Relaxed crystal structures

PbHgBr4 (C2/m), relaxed in rev-vdW-DF2:
{"group": "C2/m", "cell": {"a": 14.442, "b": 4.246, "c": 7.388, "beta": 119.99}, "sites": [["Pb", "2a", 0, 0, 0], ["Hg", "2d", 0, 0.5, 0.5], ["Br", "4i", 0.1304, 0, 0.7788], ["Br", "4i", 0.3679, 0, 0.68]]}

LiAlBr4 (Cmcm), relaxed in rev-vdW-DF2:
{"group": "Cmcm", "cell": {"a": 7.561, "b": 10.824, "c": 8.093}, "sites": [["Li", "4a", 0, 0, 0], ["Al", "4c", 0, 0.3607, 0.25], ["Br", "8f", 0, 0.2483, 0.0076], ["Br", "8g", 0.2466, 0.4949, 0.25]]}

CuAlBr4 (P-42c), relaxed in rev-vdW-DF2:
{"group": "P-42c", "cell": {"a": 5.658, "c": 10.628}, "sites": [["Cu", "2e", 0, 0, 0], ["Al", "2b", 0.5, 0, 0.25], ["Br", "8n", 0.2656, 0.2493, 0.1266]]}

MgBeBr4 (Cmcm), relaxed in rev-vdW-DF2:
{"group": "Cmcm", "cell": {"a": 7.303, "b": 10.395, "c": 7.909}, "sites": [["Mg", "4a", 0, 0, 0], ["Be", "4c", 0, 0.3501, 0.25], ["Br", "8f", 0, 0.2522, 0.0128], ["Br", "8g", 0.2427, 0.4919, 0.25]]}

LiBBr4 (Cmcm), relaxed in rev-vdW-DF2:
{"group": "Cmcm", "cell": {"a": 7.146, "b": 10.33, "c": 8.019}, "sites": [["Li", "4a", 0, 0, 0], ["B", "4c", 0, 0.3599, 0.25], ["Br", "8f", 0, 0.2575, 0.0383], ["Br", "8g", 0.231, 0.4829, 0.25]]}

NaBBr4 (Cmcm), relaxed in rev-vdW-DF2:
{"group": "Cmcm", "cell": {"a": 7.231, "b": 10.499, "c": 9.067}, "sites": [["Na", "4a", 0, 0, 0], ["B", "4c", 0, 0.3841, 0.25], ["Br", "8f", 0, 0.2828, 0.0624], ["Br", "8g", 0.2282, 0.5028, 0.25]]}

CaBeBr4 (Cmcm), relaxed in rev-vdW-DF2:
{"group": "Cmcm", "cell": {"a": 7.504, "b": 10.696, "c": 8.598}, "sites": [["Ca", "4a", 0, 0, 0], ["Be", "4c", 0, 0.3598, 0.25], ["Br", "8f", 0, 0.2658, 0.0301], ["Br", "8g", 0.2369, 0.4939, 0.25]]}

MgBeBr4 (C2/m), relaxed in rev-vdW-DF2:
{"group": "C2/m", "cell": {"a": 12.013, "b": 7.97, "c": 6.546, "beta": 91.12}, "sites": [["Mg", "4g", 0, 0.2531, 0], ["Be", "4i", 0.3041, 0, 0.1704], ["Br", "8j", 0.1308, 0.273, 0.6885], ["Br", "4i", 0.1172, 0, 0.1903], ["Br", "4i", 0.1358, 0.5, 0.1498]]}

LiGaBr4 (Cmcm), relaxed in rev-vdW-DF2:
{"group": "Cmcm", "cell": {"a": 7.567, "b": 10.871, "c": 8.078}, "sites": [["Li", "4a", 0, 0, 0], ["Ga", "4c", 0, 0.3593, 0.25], ["Br", "8f", 0, 0.2471, 0.0023], ["Br", "8g", 0.249, 0.4971, 0.25]]}

LiScBr4 (P2/c), relaxed in rev-vdW-DF2:
{"group": "P2/c", "cell": {"a": 6.209, "b": 7.684, "c": 6.662, "beta": 92.9}, "sites": [["Li", "2f", 0.5, 0.6169, 0.25], ["Sc", "2e", 0, 0.1453, 0.25], ["Br", "4g", 0.2393, 0.8872, 0.4315], ["Br", "4g", 0.2533, 0.3754, 0.4171]]}

LiAlBr4 (Cmcm), relaxed in LDA:
{"group": "Cmcm", "cell": {"a": 7.361, "b": 10.569, "c": 7.848}, "sites": [["Li", "4a", 0, 0, 0], ["Al", "4c", 0, 0.3608, 0.25], ["Br", "8f", 0, 0.2473, 0.003], ["Br", "8g", 0.2492, 0.4972, 0.25]]}
